Relaxed crystal structures

SrIBr (P3m1), relaxed in r2SCAN+rVV10:
{"group": "P3m1", "cell": {"a": 4.649, "c": 6.516}, "sites": [["Sr", "1a", 0, 0, 0], ["I", "1c", "2/3", "1/3", 0.2895], ["Br", "1b", "1/3", "2/3", 0.7758]]}

SrIBr (Pnma), relaxed in r2SCAN+rVV10:
{"group": "Pnma", "cell": {"a": 8.433, "b": 4.822, "c": 9.748}, "sites": [["Sr", "4c", 0.2738, 0.25, 0.1272], ["Br", "4c", 0.1447, 0.25, 0.435], ["I", "4c", 0.0267, 0.25, 0.8322]]}

SrIBr (P21/c), relaxed in r2SCAN+rVV10:
{"group": "P2_1/c", "cell": {"a": 7.486, "b": 7.924, "c": 7.339, "beta": 96.39}, "sites": [["Sr", "4e", 0.2967, 0.04, 0.2082], ["I", "4e", 0.1138, 0.4104, 0.2627], ["Br", "4e", 0.4393, 0.7659, 0.4952]]}

SrIBr (Pbcm), relaxed in r2SCAN+rVV10:
{"group": "Pbcm", "cell": {"a": 7.677, "b": 7.862, "c": 7.071}, "sites": [["Sr", "4d", 0.2125, 0.0363, 0.25], ["I", "4d", 0.3772, 0.4207, 0.25], ["Br", "4c", 0.9497, 0.25, 0]]}

SrI2 (Pca21), relaxed in r2SCAN+rVV10:
{"group": "Pca2_1", "cell": {"a": 8.213, "b": 7.741, "c": 7.881}, "sites": [["Sr", "4a", 0.0502, 0.2785, 0.25], ["I", "4a", 0.3915, 0.0913, 0.1384], ["I", "4a", 0.2542, 0.5671, -0.0124]]}

SrIBr (Pnma), relaxed in r2SCAN+rVV10:
{"group": "Pnma", "cell": {"a": 11.263, "b": 4.919, "c": 8.191}, "sites": [["Sr", "4c", 0.1659, 0.25, 0.1223], ["Br", "4c", 0.3858, 0.25, 0.3869], ["I", "4c", 0.3925, 0.25, 0.8742]]}

YbIBr (P3m1), relaxed in r2SCAN+rVV10:
{"group": "P3m1", "cell": {"a": 4.29, "c": 6.613}, "sites": [["Yb", "1a", 0, 0, 0], ["I", "1c", "2/3", "1/3", 0.2811], ["Br", "1b", "1/3", "2/3", 0.7728]]}
